Relaxed structures from a DFT study of these cases:
- a Si vacancy with added 2 H near the interface of Si3N4 on Si(001)
- a Si vacancy near the interface of Si3N4 on Si(001)

They can include metastable forms and reference structures, such as a clean host or a free molecule. Learned potentials proposed many of the starting structures, and made any amorphous part.

A periodic cell (H18N72Si162, charge +2), relaxed in r2SCAN:
252
Lattice="11.5491 0 0 0 11.5491 0 0.5542 0.4135 28.1478" pbc="T T T"
N 6.871 3.53 0.034
Si 6.567 8.952 0.035
N 11.417 5.021 0.107
N 6.572 10.641 0.134
H 0.091 6.001 0.245
N 4.043 3.931 0.468
N 4.164 0.22 0.582
Si 9.727 0.451 0.792
Si 9.93 4.554 0.974
Si 9.724 8.466 0.959
Si 2.487 3.452 1.141
Si 5.645 3.796 1.211
Si 2.555 11.518 1.238
Si 2.817 7.723 1.322
Si 5.653 11.412 1.414
Si 5.213 7.835 1.539
Si 9.97 2.365 2.221
Si 2.129 5.661 2.341
Si 9.772 6.391 2.375
Si 5.886 5.809 2.503
Si 9.635 10.193 2.488
Si 5.997 1.917 2.579
Si 2.163 9.628 2.58
Si 2.272 1.805 2.711
Si 5.717 9.67 2.934
Si 8.041 2.161 3.726
Si 0.185 6.048 3.691
Si 0.205 2.145 3.787
Si 7.878 6.048 3.764
Si 0.095 9.877 3.765
Si 3.97 5.768 3.883
Si 7.825 9.847 3.952
Si 4.152 1.928 4.056
Si 3.838 9.734 4.221
Si 0.182 4.11 5.111
Si 7.931 4.082 5.115
Si 0.163 7.916 5.143
Si 0.165 0.219 5.191
Si 7.894 0.27 5.223
Si 7.856 7.879 5.242
Si 4.048 3.927 5.3
Si 3.955 7.691 5.316
Si 4.006 0.118 5.495
Si 9.83 4.064 6.52
Si 9.809 0.176 6.595
Si 2.063 4.032 6.557
Si 6.024 4.032 6.555
Si 2.017 7.844 6.604
Si 5.935 7.835 6.595
Si 9.807 7.848 6.555
Si 2.009 0.2 6.682
Si 6.016 0.182 6.679
Si 9.81 2.149 7.909
Si 9.808 9.768 7.945
Si 5.978 2.146 7.967
Si 2.034 2.152 7.972
Si 2.054 5.93 7.955
Si 5.966 5.928 7.958
Si 9.811 5.941 7.963
Si 2.065 9.764 7.963
Si 5.976 9.752 7.965
Si 7.906 2.15 9.308
Si 4.006 2.155 9.269
Si 11.686 2.15 9.34
Si 4.007 5.969 9.276
Si 7.873 5.955 9.329
Si 7.885 9.721 9.331
Si 11.715 9.726 9.341
Si 4.018 9.76 9.283
Si 11.728 5.937 9.354
Si 4.015 0.181 10.547
Si 7.921 0.177 10.574
Si 11.692 0.171 10.598
Si 3.991 4.068 10.648
Si 7.885 4.046 10.72
Si 11.705 4.038 10.748
Si 4.011 7.852 10.698
Si 7.866 7.828 10.758
Si 11.731 7.825 10.763
Si 2.109 11.704 11.907
Si 5.945 11.721 11.867
Si 5.879 4.117 12.034
Si 9.799 11.661 11.972
Si 2.139 4.1 12.098
Si 9.794 4.076 12.111
Si 5.899 7.85 12.111
Si 9.796 7.779 12.114
Si 2.132 7.851 12.134
Si 6.037 2.095 13.145
Si 1.994 2.067 13.206
Si 9.808 2.054 13.255
Si 5.954 9.891 13.307
Si 9.794 9.752 13.354
Si 2.087 9.877 13.358
Si 2.123 5.945 13.594
Si 5.888 5.931 13.552
Si 9.799 5.923 13.608
Si 7.845 2.012 14.555
Si 11.731 2.017 14.627
Si 4.037 10.264 14.61
Si 7.863 9.742 14.675
Si 11.701 9.781 14.713
Si 7.804 5.855 14.928
Si 4.02 5.905 15.044
Si 11.761 5.93 14.997
Si 4.107 8.317 15.931
Si 7.85 11.706 15.933
Si 11.626 11.712 16.029
Si 3.99 0.735 16.148
Si 7.859 3.751 16.082
Si 11.733 3.8 16.109
Si 7.765 7.878 16.15
Si 11.837 7.988 16.248
Si 3.995 3.41 16.677
H 9.607 9.794 17.122
Si 9.679 0.685 17.302
Si 9.799 3.162 17.286
Si 9.737 8.308 17.313
Si 1.977 0.265 17.415
Si 5.881 8.547 17.443
Si 2.363 8.691 17.392
Si 6.014 11.742 17.39
Si 6.219 3.162 17.688
Si 1.776 3.254 17.78
N 5.998 10.158 18.142
N 2.119 10.264 18.24
N 6.361 1.523 18.492
N 1.551 1.614 18.511
N 2.773 7.428 18.521
N 5.642 7.388 18.709
H 6.402 6.721 18.815
N 9.81 3.998 18.872
N 6.665 4.321 18.948
N 1.339 4.506 18.947
H 11.591 7.178 18.887
H 6.646 10.129 18.938
N 4.026 5.084 19.414
Si 4.18 6.823 19.39
N 11.133 9.899 19.43
Si 9.917 11.155 19.427
Si 1.362 7.33 19.528
Si 9.822 8.716 19.621
Si 8.239 4.067 19.69
Si 11.332 4.244 19.773
Si 1.249 10.154 19.79
Si 0.747 1.352 20.097
N 8.743 10.072 20.124
Si 5.375 4.286 20.186
N 10.638 0.857 20.282
Si 6.452 1.673 20.254
Si 2.481 4.886 20.262
H 10.017 1.629 20.505
N 1.649 8.731 20.528
N 7.845 2.624 20.638
N 5.12 2.686 20.694
N 0.495 2.92 20.674
N 1.758 6.331 20.803
N 1.587 11.527 20.821
H 4.017 10.258 20.873
N 9.302 7.76 20.985
N 8.404 5.055 21.095
H 6.111 8.619 21.091
N 4.167 7.164 21.166
N 10.962 5.073 21.274
N 6.01 0.551 21.523
Si 2.592 7.726 21.52
H 6.53 5.779 21.594
Si 8.35 9.21 21.607
N 5.788 5.094 21.657
Si 9.609 6.156 21.69
N 6.625 9.209 21.745
N 3.102 4.369 21.808
N 3.997 10.393 21.886
Si 8.307 3.601 22.015
Si 11.256 3.497 22.064
Si 4.892 1.786 22.161
Si 4.296 5.7 22.211
Si 2.662 11.468 22.239
Si 5.708 10.562 22.306
N 3.177 1.571 22.363
N 9.792 2.79 22.4
H 11.602 8.778 22.501
Si 2.514 3.103 22.839
H 11.036 11.563 22.805
N 11.315 7.969 23.041
N 2.421 8.077 23.106
N 0.831 3.04 23.227
N 8.975 9.539 23.232
N 9.299 6.418 23.422
N 7.993 3.812 23.723
N 5.449 2.029 23.818
Si 9.829 8.084 23.832
N 2.109 10.834 23.812
N 10.903 11.522 23.815
N 8.23 0.943 23.861
Si 9.108 2.415 23.918
N 4.23 5.945 23.914
Si 1.113 7.424 23.924
N 6.06 10.817 24.012
N 1.367 5.781 24.084
Si 9.239 11.081 24.178
H 4.446 7.916 24.25
Si 2.678 9.241 24.316
Si 6.596 0.877 24.446
N 3.094 3.526 24.375
H 0.604 5.27 24.517
Si 8.398 5.332 24.485
Si 2.834 5.2 24.744
N 4.31 8.819 24.696
Si 11.989 2.738 24.848
Si 0.81 11.536 24.776
N 7.05 6.306 24.892
Si 5.504 5.639 25.02
N 10.281 2.507 25.087
Si 4.478 2.794 25.07
N 1.414 8.424 25.321
Si 5.563 9.765 25.294
N 1.302 1.481 25.539
N 10.108 8.394 25.556
N 5.25 4.137 25.794
N 11.952 4.083 25.908
N 8.823 10.837 25.859
N 9.123 4.894 26.018
N 11.904 10.706 26.149
N 6.587 1.004 26.193
N 3.935 1.73 26.32
Si 10.311 3.728 26.254
N 6.992 8.841 26.291
Si 11.676 9.027 26.258
Si 6.773 7.075 26.45
Si 8.831 9.224 26.353
N 2.82 5.334 26.487
N 4.761 10.573 26.537
N 5.198 6.518 26.575
Si 2.316 1.714 26.939
Si 5.046 0.631 27.002
H 4.03 10.041 26.991
Si 8.013 11.937 27.029
Si 4.449 5.06 27.069
Si 1.425 4.573 27.16
H 10.254 3.27 27.644
Si 8.587 5.088 27.681
N 7.789 6.584 27.704
Si 12.013 11.065 27.824
N 9.046 1.325 27.908
N 2.063 3.178 27.942
H 2.984 8.32 28.042
N 11.617 9.238 28.031
N 2.045 11.882 28.002
H 7.76 2.975 28.116
H 8.391 7.313 28.077
N 8.851 9.001 28.065

A periodic cell (H18N72Si162, charge +2), relaxed in r2SCAN:
252
Lattice="11.5491 0 0 0 11.5491 0 0.5542 0.4135 28.1478" pbc="T T T"
N 6.857 3.511 0.035
N 11.402 5.011 0.099
Si 6.563 8.932 0.054
N 6.553 10.622 0.129
H 0.098 5.978 0.274
N 4.037 3.92 0.465
N 4.154 0.203 0.577
Si 9.712 0.436 0.81
Si 9.923 4.534 0.984
Si 9.722 8.447 0.976
Si 2.48 3.443 1.15
Si 5.638 3.779 1.221
Si 2.546 11.502 1.245
Si 2.813 7.702 1.345
Si 5.643 11.394 1.421
Si 5.212 7.81 1.559
Si 9.965 2.343 2.233
Si 2.124 5.639 2.362
Si 9.768 6.363 2.388
Si 5.885 5.783 2.526
Si 9.631 10.174 2.504
Si 5.99 1.894 2.59
Si 2.159 9.613 2.593
Si 2.265 1.786 2.715
Si 5.719 9.652 2.947
Si 8.034 2.127 3.744
Si 0.178 6.018 3.717
Si 0.198 2.114 3.804
Si 7.876 6.014 3.791
Si 0.092 9.846 3.792
Si 3.964 5.738 3.905
Si 7.828 9.808 3.981
Si 4.143 1.898 4.068
Si 3.838 9.701 4.237
Si 7.928 4.041 5.139
Si 0.178 4.072 5.131
Si 0.162 0.189 5.216
Si 0.16 7.88 5.171
Si 7.895 0.233 5.252
Si 4.043 3.891 5.319
Si 3.947 7.66 5.339
Si 7.857 7.838 5.279
Si 4.001 0.088 5.511
Si 9.826 4.017 6.544
Si 9.81 0.14 6.634
Si 2.058 3.992 6.581
Si 6.015 3.989 6.578
Si 2.015 7.801 6.637
Si 5.926 7.787 6.627
Si 9.815 7.797 6.605
Si 6.008 0.144 6.705
Si 2.008 0.164 6.71
Si 2.036 2.117 8.007
Si 5.969 2.106 7.999
Si 9.818 2.115 7.953
Si 2.052 5.882 7.986
Si 5.956 5.873 7.993
Si 9.826 5.871 8.007
Si 2.062 9.724 7.991
Si 5.966 9.708 7.992
Si 9.818 9.724 7.986
Si 4.002 2.111 9.318
Si 7.898 2.116 9.338
Si 3.994 5.898 9.322
Si 4.009 9.713 9.318
Si 11.696 2.113 9.393
Si 0.195 5.843 9.414
Si 7.87 5.896 9.354
Si 7.88 9.674 9.354
Si 11.728 9.693 9.395
Si 3.999 11.678 10.59
Si 7.924 11.684 10.588
Si 3.981 4.009 10.729
Si 3.998 7.79 10.722
Si 11.732 11.69 10.659
Si 7.88 4.003 10.771
Si 7.855 7.768 10.775
Si 11.727 7.753 10.781
Si 0.241 3.964 10.864
Si 5.949 11.68 11.874
Si 9.8 11.636 11.982
Si 2.123 11.685 12.004
Si 9.807 4.048 12.131
Si 5.865 4.069 12.108
Si 9.787 7.745 12.127
Si 5.888 7.775 12.13
Si 2.116 7.731 12.156
Si 2.215 3.912 12.302
Si 6.005 2.028 13.194
Si 9.854 2.028 13.263
Si 2.043 9.767 13.32
Si 5.949 9.827 13.279
Si 9.782 9.726 13.358
Si 2.338 1.861 13.606
Si 5.846 5.892 13.643
Si 9.789 5.9 13.627
Si 2.145 5.858 13.69
Si 7.867 2.013 14.533
Si 3.999 10.141 14.526
Si 11.766 1.971 14.62
Si 7.842 9.727 14.666
Si 11.684 9.758 14.719
Si 7.794 5.863 14.954
Si 11.741 5.908 15.024
Si 3.998 6.016 15.237
Si 3.816 0.652 15.75
Si 4.067 8.333 15.936
Si 7.842 11.712 15.896
Si 11.553 11.7 16.037
Si 7.831 3.75 16.069
Si 11.7 3.764 16.093
Si 7.741 7.896 16.17
Si 11.796 7.978 16.261
H 9.584 9.808 17.143
Si 5.945 0.303 17.243
Si 1.934 0.295 17.348
Si 9.622 0.674 17.32
Si 9.766 3.14 17.291
Si 9.708 8.323 17.332
Si 3.957 4.331 17.422
Si 5.837 8.629 17.402
Si 2.319 8.731 17.367
Si 6.159 3.261 17.669
Si 1.745 3.322 17.77
N 5.853 10.282 18.02
N 2.117 10.311 18.214
N 6.239 1.589 18.418
N 1.591 1.659 18.475
N 2.741 7.451 18.499
N 5.599 7.531 18.736
N 9.79 4.005 18.87
N 1.266 4.567 18.937
H 11.551 7.208 18.887
N 6.678 4.369 18.951
H 6.256 10.303 18.959
H 6.438 7.063 19.063
N 4.002 5.087 19.231
Si 4.15 6.913 19.368
N 11.132 9.906 19.421
Si 9.914 11.162 19.427
Si 1.327 7.367 19.508
Si 9.817 8.726 19.636
Si 8.234 4.08 19.686
Si 11.288 4.261 19.774
Si 1.247 10.188 19.763
Si 0.772 1.38 20.059
N 10.664 0.887 20.226
Si 6.414 1.684 20.196
Si 5.398 4.295 20.165
N 8.761 10.086 20.163
Si 2.387 4.914 20.255
H 10.039 1.657 20.439
N 1.651 8.763 20.502
N 7.822 2.617 20.598
N 5.103 2.712 20.674
N 0.511 2.946 20.655
N 1.714 6.366 20.791
H 4.011 10.301 20.85
N 1.593 11.553 20.797
N 9.283 7.754 20.991
H 6.128 8.676 21.026
N 8.388 5.043 21.107
N 4.12 7.139 21.127
N 10.941 5.07 21.284
N 5.984 0.557 21.474
Si 2.558 7.752 21.508
N 5.75 5.143 21.599
H 6.517 5.803 21.56
Si 8.349 9.214 21.623
N 3.1 4.389 21.744
Si 9.59 6.153 21.704
N 6.617 9.218 21.735
N 3.987 10.397 21.867
Si 8.308 3.57 21.999
Si 4.891 1.792 22.145
Si 11.247 3.486 22.054
Si 4.268 5.713 22.202
Si 2.654 11.476 22.227
N 3.176 1.583 22.332
Si 5.698 10.57 22.295
N 9.789 2.753 22.372
H 11.585 8.803 22.54
Si 2.511 3.109 22.806
H 11.027 11.552 22.805
N 11.307 7.967 23.043
N 2.416 8.083 23.096
N 0.833 3.044 23.208
N 8.963 9.523 23.248
N 9.298 6.406 23.433
N 7.997 3.792 23.704
N 5.448 2.021 23.799
Si 9.824 8.072 23.848
N 2.104 10.839 23.797
N 10.897 11.506 23.816
N 8.228 0.928 23.856
Si 9.112 2.395 23.905
N 4.225 5.943 23.897
Si 1.111 7.426 23.924
N 6.054 10.818 23.997
N 1.37 5.782 24.067
H 4.446 7.915 24.23
Si 9.234 11.067 24.191
N 3.104 3.531 24.333
Si 2.677 9.247 24.313
Si 6.595 0.872 24.447
H 0.608 5.271 24.507
Si 8.393 5.31 24.488
Si 2.83 5.196 24.741
N 4.311 8.818 24.674
Si 11.997 2.739 24.837
Si 0.805 11.533 24.778
N 7.045 6.289 24.882
Si 5.498 5.633 25.016
N 10.29 2.505 25.063
Si 4.471 2.784 25.057
N 1.415 8.428 25.315
Si 5.565 9.759 25.287
N 1.305 1.481 25.527
N 10.107 8.386 25.564
N 5.238 4.129 25.778
N 11.954 4.083 25.893
N 8.814 10.825 25.864
N 9.112 4.864 26.016
N 6.58 0.996 26.189
N 11.903 10.703 26.151
N 3.929 1.725 26.308
Si 10.315 3.711 26.25
N 6.987 8.827 26.284
Si 11.675 9.025 26.267
Si 6.771 7.064 26.445
Si 8.825 9.212 26.365
N 2.817 5.32 26.478
N 4.745 10.57 26.513
N 5.191 6.508 26.562
Si 2.311 1.705 26.943
Si 5.037 0.623 27.001
H 4.045 10.023 26.996
Si 8.003 11.924 27.04
Si 4.446 5.047 27.069
Si 1.418 4.564 27.161
H 10.278 3.234 27.63
Si 8.58 5.064 27.687
N 7.789 6.565 27.691
Si 12.002 11.061 27.833
N 9.037 1.311 27.912
N 2.058 3.17 27.939
N 11.609 9.232 28.033
N 2.039 11.873 28
H 7.754 2.957 28.131
H 8.382 7.293 28.081
H 2.985 8.294 28.061
N 8.845 8.984 28.074

A periodic cell (H18N72Si162, charge +2), relaxed in r2SCAN:
252
Lattice="11.5491 0 0 0 11.5491 0 0.5542 0.4135 28.1478" pbc="T T T"
N 6.859 3.522 0.026
N 11.402 5.027 0.088
Si 6.573 8.945 0.059
N 6.558 10.634 0.126
H 0.1 5.992 0.276
N 4.039 3.936 0.459
N 4.157 0.213 0.573
Si 9.717 0.447 0.812
Si 9.928 4.542 0.983
Si 9.731 8.457 0.973
Si 2.481 3.46 1.148
Si 5.641 3.788 1.216
Si 2.548 11.513 1.242
Si 2.81 7.711 1.333
Si 5.643 11.403 1.42
Si 5.21 7.818 1.549
Si 9.966 2.352 2.231
Si 2.12 5.649 2.352
Si 9.768 6.371 2.381
Si 5.881 5.79 2.515
Si 9.631 10.182 2.498
Si 5.987 1.903 2.583
Si 2.155 9.621 2.583
Si 2.263 1.796 2.706
Si 5.713 9.658 2.939
Si 8.03 2.131 3.734
Si 0.175 6.022 3.712
Si 0.196 2.115 3.801
Si 7.869 6.017 3.776
Si 0.09 9.845 3.791
Si 3.96 5.74 3.893
Si 7.823 9.809 3.969
Si 4.139 1.9 4.061
Si 3.832 9.7 4.229
Si 7.916 4.045 5.124
Si 0.17 4.074 5.123
Si 0.152 0.189 5.211
Si 7.883 0.235 5.238
Si 0.148 7.877 5.169
Si 4.034 3.893 5.307
Si 3.934 7.66 5.329
Si 7.841 7.837 5.261
Si 3.991 0.088 5.501
Si 9.81 4.014 6.526
Si 9.793 0.138 6.623
Si 2.05 3.987 6.571
Si 6.005 3.986 6.567
Si 2.008 7.791 6.632
Si 5.913 7.782 6.615
Si 9.788 7.784 6.591
Si 5.998 0.142 6.695
Si 1.999 0.159 6.702
Si 9.789 2.118 7.935
Si 2.023 2.112 7.997
Si 5.954 2.104 7.99
Si 2.041 5.87 7.982
Si 5.943 5.87 7.98
Si 9.79 5.861 7.995
Si 2.046 9.716 7.981
Si 5.948 9.703 7.977
Si 9.777 9.71 7.96
Si 3.987 2.1 9.311
Si 7.879 2.115 9.335
Si 3.99 5.872 9.317
Si 3.997 9.71 9.309
Si 11.668 2.112 9.361
Si 11.714 5.832 9.384
Si 7.839 5.857 9.363
Si 7.851 9.679 9.351
Si 11.688 9.672 9.35
Si 3.985 11.67 10.59
Si 7.865 11.69 10.591
Si 11.665 11.666 10.589
Si 3.974 3.988 10.738
Si 3.992 7.773 10.697
Si 7.846 7.752 10.747
Si 7.798 3.977 10.809
Si 11.743 3.968 10.832
Si 11.707 7.742 10.75
Si 2.039 11.656 11.906
Si 5.923 11.709 11.909
Si 9.765 11.638 11.951
Si 9.767 4.042 12.104
Si 2.103 7.715 12.118
Si 5.888 7.724 12.097
Si 9.776 7.736 12.106
Si 2.161 3.919 12.243
Si 5.803 3.929 12.207
Si 9.757 2.028 13.246
Si 5.958 9.785 13.205
Si 9.789 9.729 13.326
Si 2.045 9.761 13.256
Si 2.184 1.852 13.466
Si 5.704 1.902 13.494
Si 5.832 5.851 13.624
Si 9.78 5.891 13.607
Si 2.138 5.856 13.662
Si 4.02 10.21 14.416
Si 7.79 2.011 14.509
Si 11.682 2.001 14.562
Si 7.838 9.682 14.621
Si 11.707 9.751 14.678
Si 7.789 5.838 14.934
Si 11.738 5.92 15.001
Si 3.846 0.988 15.107
Si 4.001 6.076 15.204
Si 7.954 11.684 15.818
Si 4.097 8.43 15.902
Si 11.601 11.717 15.96
Si 7.846 3.729 16.065
Si 11.71 3.778 16.066
Si 7.788 7.872 16.148
Si 11.817 7.994 16.241
H 9.592 9.826 17.129
Si 1.963 0.363 17.327
Si 9.698 0.685 17.313
Si 9.79 3.155 17.285
Si 9.738 8.342 17.326
Si 2.345 8.762 17.334
Si 3.978 4.347 17.418
Si 5.899 8.592 17.373
Si 6.333 11.765 17.441
Si 6.185 3.265 17.671
Si 1.764 3.361 17.743
N 6.006 10.231 18.091
N 2.151 10.37 18.169
N 6.347 1.577 18.475
N 1.606 1.692 18.458
N 2.772 7.478 18.469
N 5.618 7.516 18.71
N 9.806 4.015 18.868
N 1.278 4.597 18.92
H 11.58 7.25 18.875
N 6.697 4.369 18.956
H 6.456 7.087 19.09
H 5.906 10.178 19.104
N 4.016 5.097 19.228
Si 4.167 6.921 19.351
N 11.176 9.928 19.404
Si 9.958 11.182 19.428
Si 1.363 7.402 19.484
Si 9.851 8.75 19.633
Si 8.255 4.098 19.693
Si 1.29 10.226 19.74
Si 11.306 4.286 19.765
Si 0.804 1.412 20.057
N 10.699 0.917 20.217
Si 5.41 4.305 20.164
Si 2.399 4.935 20.246
N 8.813 10.117 20.174
Si 6.462 1.705 20.255
H 10.071 1.68 20.447
N 1.709 8.801 20.469
N 7.857 2.644 20.624
N 0.541 2.978 20.65
N 5.127 2.719 20.677
N 1.742 6.4 20.769
N 1.633 11.584 20.781
H 4.027 10.311 20.86
N 9.303 7.777 20.981
N 8.409 5.072 21.106
N 4.151 7.164 21.114
H 6.108 8.604 21.14
N 10.964 5.098 21.274
N 6.013 0.575 21.501
Si 2.588 7.782 21.494
N 5.765 5.155 21.594
H 6.547 5.799 21.56
Si 8.373 9.235 21.617
N 3.115 4.412 21.736
Si 9.614 6.181 21.703
N 6.639 9.247 21.723
N 4.01 10.419 21.875
Si 8.339 3.606 22.011
Si 11.274 3.516 22.051
Si 4.907 1.809 22.16
Si 4.287 5.733 22.197
Si 2.673 11.499 22.23
N 3.194 1.605 22.334
Si 5.72 10.586 22.311
N 9.817 2.785 22.376
H 11.597 8.836 22.549
Si 2.53 3.134 22.806
H 11.038 11.573 22.802
N 11.32 7.987 23.031
N 2.43 8.108 23.08
N 0.854 3.065 23.203
N 8.982 9.544 23.242
N 9.316 6.427 23.43
N 8.017 3.814 23.707
N 5.464 2.042 23.807
Si 9.84 8.093 23.847
N 2.116 10.859 23.791
N 10.91 11.526 23.812
N 8.243 0.951 23.855
Si 9.132 2.414 23.907
N 4.242 5.966 23.891
Si 1.127 7.447 23.91
N 6.071 10.836 24.007
N 1.387 5.802 24.054
H 4.456 7.926 24.234
Si 9.247 11.086 24.192
N 3.123 3.556 24.329
Si 2.692 9.266 24.307
Si 6.612 0.892 24.455
H 0.627 5.295 24.506
Si 8.412 5.332 24.494
Si 2.845 5.22 24.739
N 4.327 8.837 24.662
Si 12.013 2.76 24.833
Si 0.818 11.553 24.777
N 7.061 6.308 24.879
Si 5.513 5.653 25.015
N 10.309 2.521 25.063
Si 4.484 2.805 25.063
N 1.427 8.448 25.301
Si 5.579 9.772 25.294
N 1.321 1.5 25.52
N 10.12 8.407 25.559
N 5.25 4.151 25.778
N 11.97 4.109 25.88
N 8.823 10.842 25.861
N 9.128 4.88 26.017
N 11.914 10.72 26.146
N 6.59 1.015 26.193
N 3.939 1.743 26.306
Si 10.334 3.73 26.251
N 6.997 8.843 26.278
Si 11.688 9.043 26.263
Si 6.784 7.082 26.446
Si 8.835 9.229 26.364
N 2.827 5.344 26.472
N 4.749 10.588 26.507
N 5.202 6.529 26.556
Si 2.32 1.723 26.943
Si 5.043 0.638 27.002
H 4.061 10.037 27.005
Si 8.011 11.94 27.045
Si 4.454 5.07 27.069
Si 1.427 4.586 27.156
H 10.31 3.243 27.627
Si 8.588 5.074 27.69
N 7.801 6.578 27.687
Si 12.009 11.078 27.831
N 9.047 1.329 27.908
N 2.064 3.189 27.93
H 2.983 8.302 28.049
N 11.617 9.246 28.026
N 2.046 11.889 27.992
H 7.76 2.97 28.127
H 8.392 7.304 28.082
N 8.854 8.998 28.069
